Relaxed crystal structures

NiCrSe2 (P-3m1), relaxed in r2SCAN:
{"group": "P-3m1", "cell": {"a": 3.666, "c": 5.842}, "sites": [["Ni", "1a", 0, 0, 0], ["Cr", "1b", 0, 0, 0.5], ["Se", "2d", "1/3", "2/3", 0.2432]]}
